Relaxed structures from a DFT study of these cases:
- a single W adatom on Si(111), with one H on each top Si atom
- a 2-atom W cluster on Si(111), with one H on each top Si atom
- a 3-atom W cluster on Si(111), with one H on each top Si atom

They can include metastable forms and reference structures, such as a clean host or a free molecule. Learned potentials proposed many of the starting structures, and made any amorphous part.

A slab (H18Si54W), relaxed in r2SCAN+rVV10 with the first 27 atoms held:
73
Lattice="11.531 0 0 -5.7655 9.9861 0 0 0 28.5" pbc="T T F"
H 1.922 1.11 2
H 5.766 1.11 2
H 9.609 1.11 2
H 0 4.438 2
H 3.844 4.438 2
H 7.687 4.438 2
H -1.922 7.767 2
H 1.922 7.767 2
H 5.766 7.767 2
Si 1.922 1.11 3.496
Si 5.766 1.11 3.496
Si 9.609 1.11 3.496
Si 0 4.438 3.496
Si 3.844 4.438 3.496
Si 7.687 4.438 3.496
Si -1.922 7.767 3.496
Si 1.922 7.767 3.496
Si 5.766 7.767 3.496
Si 0 0 4.28
Si 3.844 0 4.28
Si 7.687 0 4.28
Si -1.922 3.329 4.28
Si 1.922 3.329 4.28
Si 5.766 3.329 4.28
Si -3.844 6.657 4.28
Si 0 6.657 4.28
Si 3.844 6.657 4.28
Si 0 0 6.609
Si 3.847 0 6.628
Si 7.684 0 6.628
Si -1.924 3.331 6.628
Si 1.924 3.331 6.629
Si 5.766 3.329 6.647
Si -3.843 6.654 6.628
Si 0 6.657 6.634
Si 3.843 6.654 6.629
Si 0 2.212 7.38
Si 3.837 2.215 7.432
Si 7.695 2.215 7.432
Si -1.922 5.548 7.423
Si 1.922 5.548 7.423
Si 5.766 5.556 7.432
Si -3.85 8.88 7.38
Si 0 8.877 7.423
Si 3.85 8.88 7.38
Si -0.002 2.193 9.703
Si -3.866 8.889 9.703
Si 3.865 8.891 9.703
Si 3.868 2.233 9.801
Si 7.662 2.234 9.803
Si 5.765 5.519 9.802
Si -1.911 5.554 9.778
Si 1.91 5.554 9.779
Si 0 8.863 9.778
Si 0 4.404 10.532
Si -1.952 7.784 10.531
Si 1.952 7.785 10.532
Si 1.971 1.138 10.58
Si 5.765 1.086 10.567
Si 9.559 1.138 10.583
Si 3.823 4.45 10.566
Si 7.708 4.451 10.567
Si 5.765 7.71 10.58
W -5.764 9.985 11.379
H -0.001 4.377 12.025
H -1.975 7.797 12.024
H 1.974 7.799 12.025
H 5.763 1.09 12.06
H 3.827 4.447 12.06
H 7.704 4.45 12.06
H 0.005 1.109 12.669
H -4.797 9.427 12.664
H 4.808 9.428 12.669

A slab (H18Si54W), relaxed in PBEsol with the first 27 atoms held:
73
Lattice="11.531 0 0 -5.7655 9.9861 0 0 0 28.5" pbc="T T F"
H 1.922 1.11 2
H 5.766 1.11 2
H 9.609 1.11 2
H 0 4.438 2
H 3.844 4.438 2
H 7.687 4.438 2
H -1.922 7.767 2
H 1.922 7.767 2
H 5.766 7.767 2
Si 1.922 1.11 3.496
Si 5.766 1.11 3.496
Si 9.609 1.11 3.496
Si 0 4.438 3.496
Si 3.844 4.438 3.496
Si 7.687 4.438 3.496
Si -1.922 7.767 3.496
Si 1.922 7.767 3.496
Si 5.766 7.767 3.496
Si 0 0 4.28
Si 3.844 0 4.28
Si 7.687 0 4.28
Si -1.922 3.329 4.28
Si 1.922 3.329 4.28
Si 5.766 3.329 4.28
Si -3.844 6.657 4.28
Si 0 6.657 4.28
Si 3.844 6.657 4.28
Si 0 0 6.607
Si 3.848 0 6.625
Si 7.684 0 6.625
Si -1.924 3.332 6.625
Si 1.924 3.332 6.625
Si 5.766 3.329 6.643
Si -3.842 6.654 6.625
Si 0 6.657 6.63
Si 3.842 6.654 6.625
Si 0 2.213 7.374
Si 3.837 2.215 7.425
Si 7.695 2.215 7.426
Si -1.922 5.548 7.418
Si 1.922 5.548 7.418
Si 5.766 5.556 7.425
Si -3.849 8.88 7.373
Si 0 8.877 7.418
Si 3.849 8.88 7.374
Si -0.001 2.194 9.695
Si -3.865 8.889 9.695
Si 3.865 8.89 9.695
Si 3.874 2.236 9.79
Si 7.657 2.236 9.791
Si 5.766 5.513 9.79
Si -1.908 5.556 9.77
Si 1.909 5.555 9.77
Si 0 8.861 9.77
Si 0 4.403 10.521
Si -1.952 7.785 10.521
Si 1.953 7.785 10.521
Si 1.979 1.143 10.573
Si 5.765 1.083 10.556
Si 9.552 1.143 10.576
Si 3.821 4.451 10.556
Si 7.711 4.452 10.556
Si 5.766 7.701 10.573
W 0.001 -0.001 11.332
H 0 4.377 12.026
H -1.975 7.798 12.026
H 1.975 7.798 12.026
H 5.765 1.089 12.061
H 3.827 4.448 12.061
H 7.705 4.449 12.061
H 0.003 1.097 12.642
H -4.81 9.434 12.639
H 4.816 9.435 12.642

A slab (H18Si54W), relaxed in rev-vdW-DF2 with the first 27 atoms held:
73
Lattice="11.531 0 0 -5.7655 9.9861 0 0 0 28.5" pbc="T T F"
H 1.922 1.11 2
H 5.766 1.11 2
H 9.609 1.11 2
H 0 4.438 2
H 3.844 4.438 2
H 7.687 4.438 2
H -1.922 7.767 2
H 1.922 7.767 2
H 5.766 7.767 2
Si 1.922 1.11 3.496
Si 5.766 1.11 3.496
Si 9.609 1.11 3.496
Si 0 4.438 3.496
Si 3.844 4.438 3.496
Si 7.687 4.438 3.496
Si -1.922 7.767 3.496
Si 1.922 7.767 3.496
Si 5.766 7.767 3.496
Si 0 0 4.28
Si 3.844 0 4.28
Si 7.687 0 4.28
Si -1.922 3.329 4.28
Si 1.922 3.329 4.28
Si 5.766 3.329 4.28
Si -3.844 6.657 4.28
Si 0 6.657 4.28
Si 3.844 6.657 4.28
Si 0 0 6.616
Si 3.846 -0.001 6.636
Si 7.685 -0.001 6.637
Si -1.922 3.331 6.637
Si 1.923 3.331 6.637
Si -3.842 6.656 6.637
Si 0 6.657 6.641
Si 3.842 6.655 6.637
Si 5.766 3.329 6.653
Si 0 2.21 7.4
Si 3.837 2.215 7.445
Si 7.694 2.215 7.445
Si -1.922 5.548 7.44
Si 1.922 5.548 7.44
Si 5.766 5.556 7.445
Si -3.851 8.881 7.399
Si 0 8.877 7.44
Si 3.851 8.881 7.399
Si 0 2.187 9.729
Si -3.871 8.892 9.729
Si 3.871 8.893 9.729
Si 3.872 2.236 9.819
Si 7.658 2.236 9.82
Si 5.765 5.514 9.82
Si -1.909 5.555 9.802
Si 1.909 5.555 9.802
Si 0 8.862 9.802
Si 1.982 1.144 10.629
Si 5.765 1.085 10.596
Si 9.549 1.144 10.629
Si 0 4.399 10.562
Si 3.822 4.45 10.596
Si 7.709 4.451 10.596
Si 5.765 7.698 10.629
Si -1.955 7.786 10.562
Si 1.955 7.786 10.562
W 0 0 11.418
H 5.765 1.093 12.1
H 0 4.376 12.065
H 3.829 4.446 12.1
H 7.702 4.447 12.1
H -1.976 7.798 12.065
H 1.975 7.798 12.065
H 0.001 1.133 12.707
H -4.782 9.418 12.706
H 4.784 9.418 12.707

A slab (H18Si54W2), relaxed in r2SCAN+rVV10 with the first 27 atoms held:
74
Lattice="11.531 0 0 -5.7655 9.9861 0 0 0 28.5" pbc="T T F"
H 1.922 1.11 2
H 5.766 1.11 2
H 9.609 1.11 2
H 0 4.438 2
H 3.844 4.438 2
H 7.687 4.438 2
H -1.922 7.767 2
H 1.922 7.767 2
H 5.766 7.767 2
Si 1.922 1.11 3.496
Si 5.766 1.11 3.496
Si 9.609 1.11 3.496
Si 0 4.438 3.496
Si 3.844 4.438 3.496
Si 7.687 4.438 3.496
Si -1.922 7.767 3.496
Si 1.922 7.767 3.496
Si 5.766 7.767 3.496
Si 0 0 4.28
Si 3.844 0 4.28
Si 7.687 0 4.28
Si -1.922 3.329 4.28
Si 1.922 3.329 4.28
Si 5.766 3.329 4.28
Si -3.844 6.657 4.28
Si 0 6.657 4.28
Si 3.844 6.657 4.28
Si -0.009 0.015 6.64
Si 3.818 0.012 6.624
Si -1.919 3.326 6.638
Si 1.937 3.343 6.638
Si 5.757 3.335 6.637
Si -0.005 6.637 6.624
Si -3.846 6.662 6.637
Si 3.841 6.655 6.639
Si 1.885 9.969 6.624
Si 0.016 2.24 7.431
Si 7.677 2.2 7.394
Si -1.93 5.546 7.435
Si 5.765 5.555 7.44
Si -3.861 8.882 7.432
Si -0.048 8.857 7.375
Si 3.815 8.888 7.402
Si 3.849 2.222 7.452
Si 1.919 5.561 7.454
Si 7.741 2.248 9.733
Si -0.024 8.867 9.697
Si 3.886 8.906 9.744
Si 3.916 2.226 9.818
Si 0.084 2.277 9.785
Si -1.903 5.559 9.793
Si 1.966 5.618 9.817
Si 5.772 5.554 9.8
Si -3.838 8.898 9.788
Si 7.698 4.448 10.534
Si -1.923 7.784 10.535
Si 5.773 7.778 10.537
Si 5.77 1.015 10.645
Si 1.973 1.129 10.567
Si 9.724 1.188 10.569
Si 0.035 4.489 10.574
Si 3.857 4.451 10.584
Si 1.837 7.821 10.644
H 7.698 4.363 12.037
H -1.889 7.808 12.028
H 5.705 7.827 12.04
H 1.94 1.122 12.06
H 0.009 4.471 12.067
H 3.864 4.46 12.078
W 7.673 1.305 12.162
W 3.029 9.334 12.161
H 8.894 0.7 13.489
H 6.697 1.318 13.588
H 2.524 8.464 13.566

A slab (H18Si54W2), relaxed in r2SCAN+rVV10 with the first 27 atoms held:
74
Lattice="11.531 0 0 -5.7655 9.9861 0 0 0 28.5" pbc="T T F"
H 1.922 1.11 2
H 5.766 1.11 2
H 9.609 1.11 2
H 0 4.438 2
H 3.844 4.438 2
H 7.687 4.438 2
H -1.922 7.767 2
H 1.922 7.767 2
H 5.766 7.767 2
Si 1.922 1.11 3.496
Si 5.766 1.11 3.496
Si 9.609 1.11 3.496
Si 0 4.438 3.496
Si 3.844 4.438 3.496
Si 7.687 4.438 3.496
Si -1.922 7.767 3.496
Si 1.922 7.767 3.496
Si 5.766 7.767 3.496
Si 0 0 4.28
Si 3.844 0 4.28
Si 7.687 0 4.28
Si -1.922 3.329 4.28
Si 1.922 3.329 4.28
Si 5.766 3.329 4.28
Si -3.844 6.657 4.28
Si 0 6.657 4.28
Si 3.844 6.657 4.28
Si 0.02 0.024 6.615
Si 7.66 0.029 6.618
Si -1.907 3.339 6.623
Si 5.743 3.335 6.63
Si 3.831 6.642 6.627
Si 0.004 6.66 6.645
Si 7.683 6.652 6.638
Si -1.923 9.984 6.648
Si 1.913 3.322 6.658
Si 3.839 8.9 7.274
Si 7.689 2.257 7.37
Si -1.922 5.552 7.436
Si 5.755 5.551 7.436
Si -3.854 8.872 7.43
Si -0.019 2.216 7.476
Si 3.837 2.211 7.461
Si 1.913 5.546 7.463
Si 0.002 8.876 7.452
Si 3.846 8.863 9.564
Si 7.677 2.194 9.695
Si 3.841 2.169 9.83
Si -1.929 5.523 9.793
Si 1.926 5.526 9.834
Si 5.751 5.51 9.798
Si -3.873 8.863 9.789
Si -0.027 8.857 9.823
Si -0.066 2.15 9.856
Si 7.682 4.394 10.539
Si 1.989 7.777 10.52
Si 5.698 7.76 10.48
Si 9.497 1.035 10.594
Si 1.895 1.082 10.585
Si 5.808 1.139 10.596
Si -0.02 4.409 10.591
Si 3.838 4.397 10.583
Si -1.971 7.74 10.568
H 7.678 4.356 12.034
H 5.515 7.867 11.989
H 1.909 1.054 12.081
H -0.052 4.44 12.086
H 3.853 4.415 12.078
H -2.056 7.741 12.058
W 3.144 9.176 12.172
W 0.935 9.601 12.4
H 0.357 8.024 12.789
H 6.564 0.94 13.495
H 2.27 9.137 13.778

A slab (H18Si54W2), relaxed in r2SCAN+rVV10 with the first 27 atoms held:
74
Lattice="11.531 0 0 -5.7655 9.9861 0 0 0 28.5" pbc="T T F"
H 1.922 1.11 2
H 5.766 1.11 2
H 9.609 1.11 2
H 0 4.438 2
H 3.844 4.438 2
H 7.687 4.438 2
H -1.922 7.767 2
H 1.922 7.767 2
H 5.766 7.767 2
Si 1.922 1.11 3.496
Si 5.766 1.11 3.496
Si 9.609 1.11 3.496
Si 0 4.438 3.496
Si 3.844 4.438 3.496
Si 7.687 4.438 3.496
Si -1.922 7.767 3.496
Si 1.922 7.767 3.496
Si 5.766 7.767 3.496
Si 0 0 4.28
Si 3.844 0 4.28
Si 7.687 0 4.28
Si -1.922 3.329 4.28
Si 1.922 3.329 4.28
Si 5.766 3.329 4.28
Si -3.844 6.657 4.28
Si 0 6.657 4.28
Si 3.844 6.657 4.28
Si -0.003 0.009 6.632
Si 3.824 0.01 6.62
Si -1.915 3.32 6.632
Si 1.941 3.339 6.634
Si 5.76 3.333 6.632
Si -0.001 6.634 6.62
Si 3.845 6.65 6.632
Si -3.842 6.658 6.631
Si 1.889 9.967 6.619
Si 0.022 2.231 7.417
Si 3.854 2.218 7.441
Si 7.681 2.196 7.384
Si -1.925 5.539 7.418
Si 1.927 5.557 7.441
Si 5.771 5.551 7.427
Si -3.852 8.877 7.417
Si -0.039 8.853 7.367
Si 3.821 8.882 7.383
Si 7.749 2.25 9.717
Si -0.021 8.864 9.69
Si 3.902 8.915 9.717
Si 3.922 2.224 9.804
Si 0.097 2.275 9.766
Si -1.899 5.552 9.768
Si 1.966 5.612 9.804
Si 5.777 5.554 9.783
Si -3.828 8.893 9.768
Si 1.985 1.122 10.543
Si 9.738 1.184 10.535
Si 7.707 4.447 10.511
Si 0.043 4.486 10.543
Si -1.916 7.769 10.508
Si 5.784 7.779 10.511
Si 5.779 1.014 10.632
Si 3.865 4.45 10.562
Si 1.845 7.826 10.632
H 1.95 1.11 12.037
H 7.714 4.36 12.014
H 0.016 4.461 12.037
H -1.883 7.788 12.002
H 5.713 7.829 12.014
W 7.69 1.308 12.124
H 3.878 4.457 12.055
W 3.056 9.335 12.124
H 8.935 0.72 13.431
H 6.735 1.355 13.565
H 2.621 8.485 13.566

A slab (H18Si54W2), relaxed in PBEsol with the first 27 atoms held:
74
Lattice="11.531 0 0 -5.7655 9.9861 0 0 0 28.5" pbc="T T F"
H 1.922 1.11 2
H 5.766 1.11 2
H 9.609 1.11 2
H 0 4.438 2
H 3.844 4.438 2
H 7.687 4.438 2
H -1.922 7.767 2
H 1.922 7.767 2
H 5.766 7.767 2
Si 1.922 1.11 3.496
Si 5.766 1.11 3.496
Si 9.609 1.11 3.496
Si 0 4.438 3.496
Si 3.844 4.438 3.496
Si 7.687 4.438 3.496
Si -1.922 7.767 3.496
Si 1.922 7.767 3.496
Si 5.766 7.767 3.496
Si 0 0 4.28
Si 3.844 0 4.28
Si 7.687 0 4.28
Si -1.922 3.329 4.28
Si 1.922 3.329 4.28
Si 5.766 3.329 4.28
Si -3.844 6.657 4.28
Si 0 6.657 4.28
Si 3.844 6.657 4.28
Si -0.005 0.01 6.629
Si 3.818 0.01 6.619
Si -1.916 3.32 6.629
Si 1.943 3.341 6.631
Si 5.758 3.337 6.63
Si -0.004 6.63 6.619
Si 3.847 6.646 6.63
Si -3.844 6.657 6.63
Si 1.881 9.962 6.615
Si 0.024 2.233 7.407
Si 3.855 2.218 7.437
Si 7.678 2.194 7.366
Si -1.929 5.537 7.417
Si 1.927 5.558 7.437
Si 5.772 5.552 7.434
Si -0.047 8.849 7.361
Si -3.857 8.876 7.417
Si 3.817 8.882 7.366
Si 7.762 2.244 9.693
Si -0.027 8.861 9.683
Si 3.903 8.929 9.693
Si 3.937 2.224 9.796
Si 0.118 2.287 9.751
Si -1.902 5.548 9.767
Si 1.973 5.626 9.796
Si 5.779 5.556 9.792
Si -3.833 8.894 9.767
Si 1.997 1.125 10.53
Si 9.761 1.197 10.524
Si 7.707 4.431 10.506
Si 0.051 4.496 10.53
Si -1.923 7.766 10.5
Si 5.77 7.787 10.506
Si 5.79 1.01 10.629
Si 3.863 4.449 10.552
Si 1.848 7.838 10.629
H 1.955 1.118 12.035
H 7.723 4.307 12.021
H 0.024 4.463 12.035
H -1.887 7.787 12.005
H 5.67 7.863 12.021
W 7.712 1.327 12.087
H 3.868 4.452 12.057
W 3.083 9.344 12.087
H 8.934 0.72 13.404
H 6.738 1.338 13.523
H 2.606 8.494 13.523

A slab (H18Si54W2), relaxed in rev-vdW-DF2 with the first 27 atoms held:
74
Lattice="11.531 0 0 -5.7655 9.9861 0 0 0 28.5" pbc="T T F"
H 1.922 1.11 2
H 5.766 1.11 2
H 9.609 1.11 2
H 0 4.438 2
H 3.844 4.438 2
H 7.687 4.438 2
H -1.922 7.767 2
H 1.922 7.767 2
H 5.766 7.767 2
Si 1.922 1.11 3.496
Si 5.766 1.11 3.496
Si 9.609 1.11 3.496
Si 0 4.438 3.496
Si 3.844 4.438 3.496
Si 7.687 4.438 3.496
Si -1.922 7.767 3.496
Si 1.922 7.767 3.496
Si 5.766 7.767 3.496
Si 0 0 4.28
Si 3.844 0 4.28
Si 7.687 0 4.28
Si -1.922 3.329 4.28
Si 1.922 3.329 4.28
Si 5.766 3.329 4.28
Si -3.844 6.657 4.28
Si 0 6.657 4.28
Si 3.844 6.657 4.28
Si -0.004 0.009 6.642
Si 3.824 0.011 6.628
Si -1.916 3.32 6.642
Si 1.942 3.34 6.642
Si 5.76 3.333 6.641
Si -0.001 6.634 6.628
Si -3.842 6.658 6.639
Si 3.845 6.65 6.641
Si 1.887 9.966 6.628
Si 0.022 2.232 7.433
Si 7.681 2.195 7.401
Si -1.925 5.539 7.434
Si 5.772 5.551 7.443
Si -3.853 8.878 7.433
Si -0.041 8.853 7.384
Si 3.82 8.883 7.401
Si 3.854 2.219 7.458
Si 1.927 5.557 7.458
Si 7.75 2.245 9.743
Si -0.015 8.868 9.713
Si 3.898 8.918 9.743
Si 3.927 2.226 9.827
Si 0.103 2.278 9.789
Si -1.897 5.554 9.792
Si 1.969 5.617 9.828
Si 5.778 5.555 9.807
Si -3.826 8.895 9.791
Si 7.708 4.446 10.539
Si -1.913 7.772 10.538
Si 5.783 7.781 10.539
Si 1.989 1.123 10.575
Si 9.745 1.188 10.574
Si 0.046 4.489 10.575
Si 3.866 4.451 10.594
Si 5.776 1.013 10.677
Si 1.843 7.824 10.677
H -1.88 7.791 12.042
H 1.954 1.112 12.079
H 7.718 4.367 12.052
H 0.018 4.464 12.079
H 3.879 4.458 12.098
H 5.72 7.828 12.052
W 7.694 1.316 12.174
W 3.065 9.335 12.174
H 8.965 0.737 13.47
H 6.743 1.297 13.631
H 2.57 8.52 13.629

A slab (H18Si54W3), relaxed in r2SCAN+rVV10 with the first 27 atoms held:
75
Lattice="11.531 0 0 -5.7655 9.9861 0 0 0 28.5" pbc="T T F"
H 1.922 1.11 2
H 5.766 1.11 2
H 9.609 1.11 2
H 0 4.438 2
H 3.844 4.438 2
H 7.687 4.438 2
H -1.922 7.767 2
H 1.922 7.767 2
H 5.766 7.767 2
Si 1.922 1.11 3.496
Si 5.766 1.11 3.496
Si 9.609 1.11 3.496
Si 0 4.438 3.496
Si 3.844 4.438 3.496
Si 7.687 4.438 3.496
Si -1.922 7.767 3.496
Si 1.922 7.767 3.496
Si 5.766 7.767 3.496
Si 0 0 4.28
Si 3.844 0 4.28
Si 7.687 0 4.28
Si -1.922 3.329 4.28
Si 1.922 3.329 4.28
Si 5.766 3.329 4.28
Si -3.844 6.657 4.28
Si 0 6.657 4.28
Si 3.844 6.657 4.28
Si 3.872 0.03 6.623
Si 7.688 0.015 6.623
Si 11.498 0.028 6.625
Si 1.913 3.312 6.65
Si 5.743 3.304 6.646
Si 9.615 3.304 6.648
Si -3.848 6.669 6.617
Si 0.009 6.663 6.641
Si 3.827 6.663 6.642
Si -3.845 8.912 7.291
Si -1.94 5.542 7.374
Si 1.915 5.534 7.443
Si 5.771 5.542 7.375
Si 0.014 8.889 7.414
Si 3.823 8.885 7.424
Si 0.003 2.218 7.508
Si 3.819 2.219 7.508
Si 7.675 2.228 7.45
Si -3.845 9.005 9.582
Si -1.909 5.541 9.718
Si 5.739 5.535 9.722
Si 7.672 2.217 9.816
Si 1.916 5.539 9.804
Si 0.063 8.897 9.759
Si 3.778 8.898 9.774
Si 0.06 2.131 9.896
Si 3.749 2.12 9.895
Si -1.912 7.885 10.416
Si 5.759 7.871 10.406
Si 5.749 1.107 10.589
Si 9.592 1.116 10.593
Si -0.006 4.417 10.568
Si 3.829 4.411 10.565
Si 1.915 7.749 10.572
Si 7.677 4.398 10.709
Si 1.897 0.973 10.907
H 5.787 1.05 12.082
H 9.548 1.069 12.086
H -0.089 4.541 12.066
H 3.898 4.542 12.063
W -2.632 6.176 12.147
H 1.901 7.775 12.066
W -3.826 8.322 12.051
W 6.51 6.183 12.16
H -2.571 7.737 13.304
H 6.457 7.712 13.319
H -2.138 5.713 13.731
H 6.087 5.685 13.751

A slab (H18Si54W3), relaxed in r2SCAN+rVV10 with the first 27 atoms held:
75
Lattice="11.531 0 0 -5.7655 9.9861 0 0 0 28.5" pbc="T T F"
H 1.922 1.11 2
H 5.766 1.11 2
H 9.609 1.11 2
H 0 4.438 2
H 3.844 4.438 2
H 7.687 4.438 2
H -1.922 7.767 2
H 1.922 7.767 2
H 5.766 7.767 2
Si 1.922 1.11 3.496
Si 5.766 1.11 3.496
Si 9.609 1.11 3.496
Si 0 4.438 3.496
Si 3.844 4.438 3.496
Si 7.687 4.438 3.496
Si -1.922 7.767 3.496
Si 1.922 7.767 3.496
Si 5.766 7.767 3.496
Si 0 0 4.28
Si 3.844 0 4.28
Si 7.687 0 4.28
Si -1.922 3.329 4.28
Si 1.922 3.329 4.28
Si 5.766 3.329 4.28
Si -3.844 6.657 4.28
Si 0 6.657 4.28
Si 3.844 6.657 4.28
Si 3.844 0 6.642
Si -1.921 3.329 6.606
Si 1.936 3.334 6.631
Si 5.751 3.334 6.631
Si 0.012 6.667 6.631
Si 3.844 6.657 6.624
Si 7.676 6.667 6.631
Si 1.919 9.971 6.631
Si 5.768 9.971 6.631
Si -0.005 2.222 7.357
Si 3.844 2.213 7.449
Si 7.693 2.222 7.354
Si -1.922 5.542 7.355
Si 1.927 5.55 7.422
Si 5.761 5.551 7.42
Si -3.838 8.88 7.448
Si -0.005 8.879 7.449
Si 3.844 8.871 7.421
Si 0.017 2.208 9.678
Si 7.67 2.21 9.675
Si -1.921 5.568 9.676
Si 3.844 2.229 9.815
Si 1.935 5.555 9.772
Si 5.751 5.557 9.769
Si -3.852 8.871 9.815
Si 0.009 8.871 9.815
Si 3.843 8.861 9.771
Si 1.9 1.122 10.537
Si 5.789 1.123 10.536
Si -1.921 7.74 10.536
Si 9.608 1.046 10.623
Si 3.845 4.448 10.562
Si 0.055 4.469 10.625
Si 7.632 4.471 10.62
Si 1.931 7.761 10.562
Si 5.757 7.762 10.561
H 1.768 1.198 12.04
H 5.924 1.201 12.039
H -1.921 7.585 12.039
W -0.713 2.627 12.15
W 8.393 2.632 12.147
H 3.854 4.463 12.055
W -1.924 4.728 12.149
H 1.945 7.75 12.055
H 5.742 7.754 12.054
H -0.287 2.37 13.797
H 7.952 2.404 13.795
H -1.924 5.225 13.797

A slab (H18Si54W3), relaxed in PBEsol with the first 27 atoms held:
75
Lattice="11.531 0 0 -5.7655 9.9861 0 0 0 28.5" pbc="T T F"
H 1.922 1.11 2
H 5.766 1.11 2
H 9.609 1.11 2
H 0 4.438 2
H 3.844 4.438 2
H 7.687 4.438 2
H -1.922 7.767 2
H 1.922 7.767 2
H 5.766 7.767 2
Si 1.922 1.11 3.496
Si 5.766 1.11 3.496
Si 9.609 1.11 3.496
Si 0 4.438 3.496
Si 3.844 4.438 3.496
Si 7.687 4.438 3.496
Si -1.922 7.767 3.496
Si 1.922 7.767 3.496
Si 5.766 7.767 3.496
Si 0 0 4.28
Si 3.844 0 4.28
Si 7.687 0 4.28
Si -1.922 3.329 4.28
Si 1.922 3.329 4.28
Si 5.766 3.329 4.28
Si -3.844 6.657 4.28
Si 0 6.657 4.28
Si 3.844 6.657 4.28
Si 3.844 0 6.644
Si -1.922 3.329 6.596
Si 1.944 3.333 6.629
Si 5.745 3.333 6.629
Si 0.014 6.673 6.629
Si 3.844 6.657 6.618
Si 7.672 6.673 6.629
Si 1.915 9.965 6.629
Si 5.772 9.965 6.629
Si -0.003 2.222 7.329
Si 7.691 2.22 7.33
Si -1.923 5.544 7.33
Si 1.927 5.551 7.411
Si 5.76 5.55 7.412
Si 3.844 8.87 7.411
Si 3.844 2.208 7.464
Si -3.835 8.882 7.464
Si -0.009 8.882 7.463
Si 0.01 2.212 9.642
Si 7.677 2.214 9.644
Si -1.922 5.559 9.643
Si 3.843 2.226 9.836
Si 1.94 5.559 9.755
Si 5.748 5.557 9.757
Si -3.85 8.872 9.836
Si 0.006 8.873 9.836
Si 3.844 8.855 9.755
Si 1.876 1.136 10.541
Si 5.811 1.136 10.541
Si -1.921 7.714 10.541
Si 9.61 1.043 10.593
Si 0.057 4.472 10.593
Si 3.843 4.452 10.555
Si 7.63 4.47 10.597
Si 1.934 7.761 10.555
Si 5.754 7.76 10.555
H 1.669 1.255 12.053
H 6.016 1.253 12.054
W -0.704 2.626 12.104
W 8.396 2.625 12.107
H 3.842 4.485 12.059
W -1.919 4.731 12.107
H -1.921 7.478 12.054
H 1.961 7.743 12.059
H 5.723 7.746 12.059
H -0.278 2.369 13.76
H 7.968 2.377 13.763
H -1.905 5.225 13.763

A slab (H18Si54W3), relaxed in rev-vdW-DF2 with the first 27 atoms held:
75
Lattice="11.531 0 0 -5.7655 9.9861 0 0 0 28.5" pbc="T T F"
H 1.922 1.11 2
H 5.766 1.11 2
H 9.609 1.11 2
H 0 4.438 2
H 3.844 4.438 2
H 7.687 4.438 2
H -1.922 7.767 2
H 1.922 7.767 2
H 5.766 7.767 2
Si 1.922 1.11 3.496
Si 5.766 1.11 3.496
Si 9.609 1.11 3.496
Si 0 4.438 3.496
Si 3.844 4.438 3.496
Si 7.687 4.438 3.496
Si -1.922 7.767 3.496
Si 1.922 7.767 3.496
Si 5.766 7.767 3.496
Si 0 0 4.28
Si 3.844 0 4.28
Si 7.687 0 4.28
Si -1.922 3.329 4.28
Si 1.922 3.329 4.28
Si 5.766 3.329 4.28
Si -3.844 6.657 4.28
Si 0 6.657 4.28
Si 3.844 6.657 4.28
Si 3.844 0 6.65
Si -1.922 3.329 6.613
Si 1.937 3.334 6.64
Si 5.751 3.334 6.64
Si 0.012 6.668 6.64
Si 3.844 6.657 6.631
Si 7.675 6.667 6.64
Si 1.919 9.97 6.64
Si 5.769 9.97 6.64
Si -0.005 2.222 7.371
Si 7.693 2.222 7.372
Si -1.922 5.541 7.373
Si 1.927 5.551 7.437
Si 5.76 5.55 7.437
Si 3.844 8.871 7.436
Si 3.844 2.213 7.467
Si -3.838 8.879 7.467
Si -0.005 8.88 7.467
Si 0.008 2.217 9.704
Si 7.682 2.214 9.704
Si -1.924 5.555 9.705
Si 3.844 2.229 9.84
Si 1.937 5.559 9.794
Si 5.749 5.555 9.794
Si -3.852 8.871 9.84
Si 0.008 8.872 9.841
Si 3.845 8.859 9.793
Si 1.895 1.125 10.566
Si 5.793 1.125 10.566
Si 3.841 4.448 10.595
Si -1.922 7.735 10.567
Si 1.931 7.764 10.595
Si 5.758 7.761 10.594
Si 9.612 1.04 10.664
Si 0.06 4.474 10.665
Si 7.626 4.471 10.666
H 1.772 1.196 12.08
H 5.918 1.198 12.081
H 3.832 4.466 12.098
H -1.923 7.592 12.081
H 5.743 7.746 12.097
H 1.95 7.762 12.098
W -0.701 2.628 12.203
W 8.393 2.62 12.203
W -1.925 4.735 12.203
H 7.964 2.337 13.859
H -0.245 2.398 13.86
H -1.94 5.243 13.86
